Relaxed structures from a DFT study of the reaction RhCp(CO)2* → Rh(CO)2* + (Cp)* on Rh(111) precovered with 10.2 O per nm²

They can include metastable forms and reference structures, such as a clean host or a free molecule. Learned potentials proposed many of the starting structures, and made any amorphous part.

A slab (O16Rh100), relaxed in rev-vdW-DF2 with the first 50 atoms held:
116
Lattice="13.4753 0 0 -6.7377 11.67 0 0 0 22.5" pbc="T T F"
Rh 0 1.556 6
Rh 2.695 1.556 6
Rh 5.39 1.556 6
Rh 8.085 1.556 6
Rh 10.78 1.556 6
Rh -1.347 3.89 6
Rh 1.348 3.89 6
Rh 4.043 3.89 6
Rh 6.738 3.89 6
Rh 9.433 3.89 6
Rh -2.695 6.224 6
Rh 0 6.224 6
Rh 2.695 6.224 6
Rh 5.39 6.224 6
Rh 8.085 6.224 6
Rh -4.043 8.558 6
Rh -1.347 8.558 6
Rh 1.348 8.558 6
Rh 4.043 8.558 6
Rh 6.738 8.558 6
Rh -5.39 10.892 6
Rh -2.695 10.892 6
Rh 0 10.892 6
Rh 2.695 10.892 6
Rh 5.39 10.892 6
Rh 1.348 0.778 8.2
Rh 4.043 0.778 8.2
Rh 6.738 0.778 8.2
Rh 9.433 0.778 8.2
Rh 12.128 0.778 8.2
Rh 0 3.112 8.2
Rh 2.695 3.112 8.2
Rh 5.39 3.112 8.2
Rh 8.085 3.112 8.2
Rh 10.78 3.112 8.2
Rh -1.347 5.446 8.2
Rh 1.348 5.446 8.2
Rh 4.043 5.446 8.2
Rh 6.738 5.446 8.2
Rh 9.433 5.446 8.2
Rh -2.695 7.78 8.2
Rh 0 7.78 8.2
Rh 2.695 7.78 8.2
Rh 5.39 7.78 8.2
Rh 8.085 7.78 8.2
Rh -4.043 10.114 8.2
Rh -1.347 10.114 8.2
Rh 1.348 10.114 8.2
Rh 4.043 10.114 8.2
Rh 6.738 10.114 8.2
Rh 5.381 4.676 10.325
Rh 4.043 6.99 10.324
Rh -0.007 0.014 10.361
Rh 8.095 0.006 10.353
Rh 1.36 2.337 10.366
Rh 4.043 2.344 10.416
Rh 6.73 2.335 10.378
Rh 9.426 2.336 10.361
Rh 12.115 2.326 10.407
Rh -2.687 4.655 10.359
Rh 0.009 4.678 10.365
Rh 2.696 4.67 10.369
Rh 8.084 4.675 10.377
Rh -4.032 7.007 10.367
Rh -1.356 7.01 10.373
Rh 1.357 6.998 10.416
Rh 6.731 6.999 10.408
Rh -5.381 9.343 10.366
Rh -2.695 9.337 10.382
Rh -0.007 9.344 10.375
Rh 2.692 9.328 10.376
Rh 5.398 9.333 10.376
Rh -4.04 11.658 10.371
Rh -1.344 11.66 10.374
Rh 4.041 11.665 10.361
Rh 6.696 3.926 12.507
Rh 4.052 8.508 12.507
Rh 2.728 1.542 12.63
Rh -0.009 1.575 12.629
Rh 5.401 1.552 12.629
Rh 8.084 1.639 12.637
Rh -1.337 3.872 12.627
Rh 1.367 3.904 12.644
Rh 9.411 3.872 12.61
Rh -2.721 6.208 12.641
Rh 8.08 6.235 12.62
Rh 0.002 6.258 12.637
Rh 6.746 8.549 12.618
Rh 1.349 8.572 12.629
Rh 2.766 10.849 12.635
Rh -5.415 10.877 12.647
Rh 5.363 10.883 12.611
Rh 10.765 1.549 12.655
Rh 4.059 3.867 12.71
Rh 5.418 6.241 12.737
Rh 2.681 6.252 12.713
Rh -4.005 8.579 12.692
Rh -1.372 8.59 12.687
Rh -2.683 10.856 12.69
Rh 0.067 10.931 12.687
O 1.346 0.784 13.836
O -1.35 5.443 13.836
O 10.828 0 13.899
O 4.056 0.792 13.879
O 6.77 0.86 13.884
O 9.457 2.378 13.902
O -0.011 3.108 13.868
O 5.517 4.596 13.9
O 2.665 4.651 13.897
O 9.374 5.401 13.861
O 4.044 7.152 13.898
O 0.018 7.789 13.878
O 8.07 7.774 13.873
O 1.433 10.106 13.884
O 6.668 10.09 13.862
O -2.689 9.337 13.973

A slab (O16Rh100), relaxed in rev-vdW-DF2 with the first 50 atoms held:
116
Lattice="13.4753 0 0 -6.7377 11.67 0 0 0 22.5" pbc="T T F"
Rh 0 1.556 6
Rh 2.695 1.556 6
Rh 5.39 1.556 6
Rh 8.085 1.556 6
Rh 10.78 1.556 6
Rh -1.347 3.89 6
Rh 1.348 3.89 6
Rh 4.043 3.89 6
Rh 6.738 3.89 6
Rh 9.433 3.89 6
Rh -2.695 6.224 6
Rh 0 6.224 6
Rh 2.695 6.224 6
Rh 5.39 6.224 6
Rh 8.085 6.224 6
Rh -4.043 8.558 6
Rh -1.347 8.558 6
Rh 1.348 8.558 6
Rh 4.043 8.558 6
Rh 6.738 8.558 6
Rh -5.39 10.892 6
Rh -2.695 10.892 6
Rh 0 10.892 6
Rh 2.695 10.892 6
Rh 5.39 10.892 6
Rh 1.348 0.778 8.2
Rh 4.043 0.778 8.2
Rh 6.738 0.778 8.2
Rh 9.433 0.778 8.2
Rh 12.128 0.778 8.2
Rh 0 3.112 8.2
Rh 2.695 3.112 8.2
Rh 5.39 3.112 8.2
Rh 8.085 3.112 8.2
Rh 10.78 3.112 8.2
Rh -1.347 5.446 8.2
Rh 1.348 5.446 8.2
Rh 4.043 5.446 8.2
Rh 6.738 5.446 8.2
Rh 9.433 5.446 8.2
Rh -2.695 7.78 8.2
Rh 0 7.78 8.2
Rh 2.695 7.78 8.2
Rh 5.39 7.78 8.2
Rh 8.085 7.78 8.2
Rh -4.043 10.114 8.2
Rh -1.347 10.114 8.2
Rh 1.348 10.114 8.2
Rh 4.043 10.114 8.2
Rh 6.738 10.114 8.2
Rh 8.089 0.014 10.339
Rh 2.684 4.667 10.348
Rh 5.373 4.664 10.349
Rh 4.051 6.993 10.34
Rh -0.006 0.009 10.354
Rh 10.783 0 10.379
Rh 1.343 2.333 10.398
Rh 4.035 2.326 10.386
Rh 6.734 2.341 10.386
Rh 9.432 2.339 10.357
Rh 12.123 2.337 10.397
Rh -2.692 4.661 10.365
Rh 0.009 4.681 10.364
Rh 8.091 4.67 10.368
Rh -4.039 7.009 10.401
Rh -1.357 7.015 10.373
Rh 1.359 6.999 10.411
Rh 6.744 7.006 10.387
Rh -5.381 9.343 10.366
Rh -2.696 9.338 10.376
Rh -0.007 9.347 10.377
Rh 2.699 9.322 10.358
Rh 5.392 9.335 10.385
Rh -4.048 11.658 10.365
Rh -1.345 11.661 10.378
Rh 6.651 3.905 12.545
Rh 4.038 8.523 12.534
Rh 2.719 10.856 12.533
Rh 2.716 1.54 12.608
Rh 8.082 1.637 12.643
Rh 10.691 1.553 12.617
Rh 9.44 3.835 12.641
Rh -1.33 3.907 12.621
Rh 1.381 3.931 12.638
Rh 4.016 3.877 12.554
Rh -2.71 6.224 12.619
Rh 0.027 6.296 12.639
Rh 1.367 8.583 12.639
Rh 6.742 8.552 12.602
Rh 5.396 1.615 12.654
Rh 2.697 6.223 12.723
Rh 5.356 6.236 12.656
Rh -3.988 8.588 12.666
Rh -1.368 8.614 12.688
Rh -5.424 10.87 12.662
Rh -2.682 10.881 12.677
Rh 0.054 10.942 12.679
Rh 5.293 10.854 12.65
Rh -0.045 1.55 12.81
Rh 8.058 6.175 12.786
O -1.33 5.483 13.825
O 6.642 10.066 13.849
O 11.955 0.735 13.886
O 1.413 0.76 13.863
O 4.059 0.817 13.872
O 6.758 0.865 13.88
O 9.427 2.319 13.947
O 0.016 3.2 13.872
O 2.776 4.59 13.901
O 6.614 5.32 13.897
O 9.482 5.374 13.877
O 4.045 7.136 13.903
O 0.025 7.826 13.881
O 8.098 7.839 13.862
O 1.485 10.156 13.867
O -2.693 9.365 13.967

A slab (O16Rh100), relaxed in rev-vdW-DF2 with the first 50 atoms held:
116
Lattice="13.4753 0 0 -6.7377 11.67 0 0 0 22.5" pbc="T T F"
Rh 0 1.556 6
Rh 2.695 1.556 6
Rh 5.39 1.556 6
Rh 8.085 1.556 6
Rh 10.78 1.556 6
Rh -1.347 3.89 6
Rh 1.348 3.89 6
Rh 4.043 3.89 6
Rh 6.738 3.89 6
Rh 9.433 3.89 6
Rh -2.695 6.224 6
Rh 0 6.224 6
Rh 2.695 6.224 6
Rh 5.39 6.224 6
Rh 8.085 6.224 6
Rh -4.043 8.558 6
Rh -1.347 8.558 6
Rh 1.348 8.558 6
Rh 4.043 8.558 6
Rh 6.738 8.558 6
Rh -5.39 10.892 6
Rh -2.695 10.892 6
Rh 0 10.892 6
Rh 2.695 10.892 6
Rh 5.39 10.892 6
Rh 1.348 0.778 8.2
Rh 4.043 0.778 8.2
Rh 6.738 0.778 8.2
Rh 9.433 0.778 8.2
Rh 12.128 0.778 8.2
Rh 0 3.112 8.2
Rh 2.695 3.112 8.2
Rh 5.39 3.112 8.2
Rh 8.085 3.112 8.2
Rh 10.78 3.112 8.2
Rh -1.347 5.446 8.2
Rh 1.348 5.446 8.2
Rh 4.043 5.446 8.2
Rh 6.738 5.446 8.2
Rh 9.433 5.446 8.2
Rh -2.695 7.78 8.2
Rh 0 7.78 8.2
Rh 2.695 7.78 8.2
Rh 5.39 7.78 8.2
Rh 8.085 7.78 8.2
Rh -4.043 10.114 8.2
Rh -1.347 10.114 8.2
Rh 1.348 10.114 8.2
Rh 4.043 10.114 8.2
Rh 6.738 10.114 8.2
Rh 8.092 0.008 10.34
Rh 5.379 4.674 10.325
Rh 4.044 6.99 10.329
Rh -0.005 0.009 10.353
Rh 10.784 -0.001 10.38
Rh 1.349 2.331 10.399
Rh 4.037 2.342 10.416
Rh 6.73 2.336 10.379
Rh 9.431 2.336 10.355
Rh 12.125 2.334 10.395
Rh 0.009 4.678 10.366
Rh 2.694 4.666 10.363
Rh 8.084 4.671 10.38
Rh 10.784 4.655 10.364
Rh -4.034 7.007 10.366
Rh -1.357 7.01 10.371
Rh 1.356 6.997 10.415
Rh 6.729 6.998 10.401
Rh -5.383 9.343 10.367
Rh -2.697 9.339 10.382
Rh -0.008 9.345 10.376
Rh 2.698 9.323 10.357
Rh 5.397 9.337 10.384
Rh -4.048 11.659 10.369
Rh -1.347 11.66 10.371
Rh 6.685 3.925 12.505
Rh 4.049 8.522 12.524
Rh 2.724 10.85 12.537
Rh 2.727 1.537 12.624
Rh 5.402 1.551 12.629
Rh 8.087 1.615 12.641
Rh 10.693 1.557 12.616
Rh 9.398 3.839 12.636
Rh -1.347 3.907 12.627
Rh 1.387 3.907 12.613
Rh -2.728 6.209 12.632
Rh 8.078 6.219 12.62
Rh 0.007 6.275 12.638
Rh 6.744 8.528 12.608
Rh 1.365 8.574 12.637
Rh 5.298 10.851 12.647
Rh 4.052 3.866 12.708
Rh 5.413 6.233 12.734
Rh 2.686 6.251 12.714
Rh -4.005 8.571 12.688
Rh -1.37 8.596 12.687
Rh -5.425 10.866 12.663
Rh -2.688 10.854 12.686
Rh 0.057 10.924 12.686
Rh -0.047 1.548 12.8
O -1.353 5.475 13.838
O 6.643 10.053 13.846
O 11.957 0.733 13.884
O 1.406 0.759 13.865
O 4.061 0.789 13.876
O 6.766 0.854 13.883
O 9.428 2.325 13.944
O 0.014 3.197 13.861
O 5.51 4.589 13.905
O 2.664 4.652 13.903
O 9.376 5.386 13.857
O 4.044 7.153 13.9
O 0.026 7.809 13.877
O 8.069 7.764 13.866
O 1.49 10.141 13.868
O -2.693 9.338 13.969

A slab (O16Rh100), relaxed in rev-vdW-DF2 with the first 50 atoms held:
116
Lattice="13.4753 0 0 -6.7377 11.67 0 0 0 22.5" pbc="T T F"
Rh 0 1.556 6
Rh 2.695 1.556 6
Rh 5.39 1.556 6
Rh 8.085 1.556 6
Rh 10.78 1.556 6
Rh -1.347 3.89 6
Rh 1.348 3.89 6
Rh 4.043 3.89 6
Rh 6.738 3.89 6
Rh 9.433 3.89 6
Rh -2.695 6.224 6
Rh 0 6.224 6
Rh 2.695 6.224 6
Rh 5.39 6.224 6
Rh 8.085 6.224 6
Rh -4.043 8.558 6
Rh -1.347 8.558 6
Rh 1.348 8.558 6
Rh 4.043 8.558 6
Rh 6.738 8.558 6
Rh -5.39 10.892 6
Rh -2.695 10.892 6
Rh 0 10.892 6
Rh 2.695 10.892 6
Rh 5.39 10.892 6
Rh 1.348 0.778 8.2
Rh 4.043 0.778 8.2
Rh 6.738 0.778 8.2
Rh 9.433 0.778 8.2
Rh 12.128 0.778 8.2
Rh 0 3.112 8.2
Rh 2.695 3.112 8.2
Rh 5.39 3.112 8.2
Rh 8.085 3.112 8.2
Rh 10.78 3.112 8.2
Rh -1.347 5.446 8.2
Rh 1.348 5.446 8.2
Rh 4.043 5.446 8.2
Rh 6.738 5.446 8.2
Rh 9.433 5.446 8.2
Rh -2.695 7.78 8.2
Rh 0 7.78 8.2
Rh 2.695 7.78 8.2
Rh 5.39 7.78 8.2
Rh 8.085 7.78 8.2
Rh -4.043 10.114 8.2
Rh -1.347 10.114 8.2
Rh 1.348 10.114 8.2
Rh 4.043 10.114 8.2
Rh 6.738 10.114 8.2
Rh 5.38 4.676 10.325
Rh 4.04 6.989 10.338
Rh -2.703 9.343 10.35
Rh -0.007 0.015 10.365
Rh 8.097 0.002 10.353
Rh 1.358 2.335 10.368
Rh 4.044 2.344 10.414
Rh 6.731 2.336 10.377
Rh 9.427 2.334 10.361
Rh 12.115 2.324 10.415
Rh -2.682 4.654 10.359
Rh 0.015 4.67 10.356
Rh 2.699 4.675 10.387
Rh 8.086 4.673 10.375
Rh -4.029 7.002 10.364
Rh -1.348 7.008 10.385
Rh 1.352 6.999 10.386
Rh 6.733 6.998 10.404
Rh -5.38 9.342 10.365
Rh 0.001 9.339 10.388
Rh 2.702 9.326 10.371
Rh 5.401 9.334 10.374
Rh -4.039 11.66 10.371
Rh -1.34 11.661 10.37
Rh 4.042 11.666 10.366
Rh 6.703 3.921 12.501
Rh 4.074 8.502 12.512
Rh -1.381 8.587 12.535
Rh 2.735 1.537 12.629
Rh 5.412 1.535 12.625
Rh -0.021 1.569 12.636
Rh 8.083 1.63 12.639
Rh 1.384 3.874 12.646
Rh 9.419 3.87 12.61
Rh -2.702 6.205 12.632
Rh 8.1 6.232 12.617
Rh -0.008 6.293 12.622
Rh 6.753 8.54 12.615
Rh 1.321 8.56 12.61
Rh 5.359 10.893 12.61
Rh 10.756 1.545 12.659
Rh -1.322 3.906 12.655
Rh 4.061 3.87 12.682
Rh 5.42 6.229 12.703
Rh -3.994 8.58 12.705
Rh -2.682 10.846 12.704
Rh 2.744 10.815 12.663
Rh -5.41 10.871 12.65
Rh 0.072 10.912 12.684
Rh 2.688 6.239 13.036
O 1.348 0.78 13.833
O 4.06 0.789 13.877
O 6.771 0.839 13.887
O 9.448 2.377 13.904
O -0.014 3.107 13.873
O 5.525 4.59 13.886
O 9.392 5.403 13.861
O -1.336 5.499 13.864
O 8.074 7.772 13.87
O -2.575 9.272 13.942
O 1.392 10.068 13.906
O 6.668 10.087 13.854
O 4.078 11.658 13.899
O 2.693 4.482 13.97
O 1.183 7.115 13.966
O 4.195 7.2 13.951
